Relaxed structures from a DFT study of Ta at the Σ9 (114)[1-10] symmetric tilt grain boundary in bcc Mo

They can include metastable forms and reference structures, such as a clean host or a free molecule. Learned potentials proposed many of the starting structures, and made any amorphous part.

A bicrystal and its third vector (Mo143Ta), relaxed in r2SCAN:
144
Lattice="8.9117 0 -0.0001 0 9.4523 0.0055 -0.0002 0.0157 27.2986" pbc="T T T"
Mo 1.11 3.694 0.084
Mo 5.566 3.694 0.084
Mo 3.338 8.422 0.084
Mo 7.793 8.422 0.084
Mo 1.11 1.066 0.283
Mo 5.566 1.065 0.287
Mo 3.338 5.791 0.282
Mo 7.793 5.791 0.282
Mo 3.337 3.182 1.464
Mo 7.794 3.182 1.464
Mo 1.11 7.91 1.464
Mo 5.566 7.911 1.464
Mo 3.338 0.62 2.09
Mo 7.793 0.62 2.09
Mo 1.11 5.346 2.089
Mo 5.566 5.345 2.088
Mo 1.11 2.657 2.864
Mo 5.566 2.659 2.864
Mo 3.338 7.383 2.863
Mo 7.793 7.383 2.863
Mo 1.11 0.058 3.555
Mo 5.566 0.058 3.556
Mo 3.337 4.785 3.557
Mo 7.794 4.785 3.557
Mo 3.338 2.128 4.349
Mo 7.794 2.128 4.349
Mo 1.11 6.854 4.348
Mo 5.566 6.854 4.349
Mo 1.11 4.253 5.05
Mo 5.566 4.253 5.05
Mo 3.338 8.979 5.05
Mo 7.793 8.979 5.05
Mo 1.11 1.624 5.816
Mo 5.566 1.625 5.815
Mo 3.338 6.349 5.816
Mo 7.794 6.349 5.816
Mo 3.337 3.737 6.53
Mo 7.794 3.737 6.53
Mo 1.11 8.462 6.525
Mo 5.566 8.463 6.527
Mo 3.338 1.092 7.322
Mo 7.794 1.092 7.322
Mo 1.11 5.817 7.324
Mo 5.566 5.818 7.324
Mo 1.11 3.207 8.03
Mo 5.566 3.206 8.031
Mo 3.337 7.932 8.032
Mo 7.794 7.932 8.032
Mo 1.11 0.586 8.786
Mo 5.566 0.583 8.785
Mo 3.338 5.306 8.79
Mo 7.794 5.306 8.79
Mo 3.338 2.701 9.504
Mo 7.794 2.701 9.504
Mo 1.11 7.424 9.496
Mo 5.566 7.427 9.499
Mo 3.341 0.04 10.282
Mo 7.791 0.04 10.282
Mo 1.11 4.765 10.304
Mo 5.566 4.769 10.292
Mo 1.11 2.164 10.998
Mo 5.566 2.165 10.996
Mo 3.342 6.894 10.996
Mo 7.79 6.894 10.996
Mo 3.348 4.198 11.733
Mo 7.784 4.198 11.733
Mo 1.11 8.91 11.689
Mo 5.566 8.927 11.717
Mo 3.328 1.634 12.382
Mo 7.804 1.634 12.382
Mo 1.11 6.382 12.393
Mo 5.566 6.388 12.383
Mo 1.11 0.956 13.73
Mo 5.566 1.045 13.73
Mo 3.343 5.791 13.744
Mo 7.789 5.791 13.744
Ta 1.11 3.675 13.772
Mo 5.566 3.672 13.877
Mo 3.369 8.399 13.94
Mo 7.763 8.399 13.94
Mo 3.324 1.571 15.111
Mo 7.807 1.571 15.111
Mo 1.11 6.308 15.125
Mo 5.566 6.307 15.12
Mo 3.351 4.139 15.749
Mo 7.781 4.139 15.749
Mo 5.566 8.863 15.748
Mo 1.11 8.845 15.775
Mo 1.11 2.104 16.504
Mo 5.566 2.093 16.507
Mo 3.343 6.82 16.525
Mo 7.789 6.82 16.525
Mo 1.11 4.693 17.204
Mo 5.566 4.693 17.208
Mo 3.34 9.424 17.212
Mo 7.792 9.424 17.212
Mo 3.339 2.627 18.002
Mo 7.793 2.627 18.002
Mo 1.11 7.352 18.009
Mo 5.566 7.352 18.006
Mo 1.11 0.51 18.703
Mo 5.566 0.505 18.705
Mo 3.336 5.23 18.709
Mo 7.795 5.23 18.709
Mo 1.11 3.131 19.469
Mo 5.566 3.13 19.467
Mo 3.336 7.859 19.473
Mo 7.795 7.859 19.473
Mo 3.338 1.02 20.182
Mo 7.793 1.02 20.182
Mo 1.11 5.744 20.183
Mo 5.566 5.744 20.181
Mo 3.337 3.663 20.978
Mo 7.794 3.663 20.978
Mo 1.11 8.39 20.979
Mo 5.566 8.392 20.979
Mo 1.11 1.55 21.685
Mo 5.566 1.551 21.686
Mo 3.338 6.277 21.688
Mo 7.793 6.277 21.688
Mo 1.11 4.175 22.44
Mo 5.565 4.174 22.44
Mo 3.338 8.901 22.441
Mo 7.793 8.901 22.441
Mo 3.337 2.054 23.157
Mo 7.794 2.054 23.157
Mo 1.11 6.78 23.157
Mo 5.565 6.78 23.156
Mo 3.337 4.716 23.943
Mo 7.794 4.716 23.943
Mo 1.11 9.441 23.945
Mo 5.565 9.441 23.944
Mo 1.109 2.591 24.652
Mo 5.565 2.592 24.652
Mo 3.338 7.316 24.654
Mo 7.793 7.316 24.654
Mo 3.337 0.563 25.369
Mo 7.793 0.563 25.369
Mo 1.109 5.289 25.367
Mo 5.565 5.287 25.367
Mo 3.337 3.112 26.038
Mo 7.794 3.112 26.038
Mo 1.109 7.838 26.039
Mo 5.565 7.838 26.038
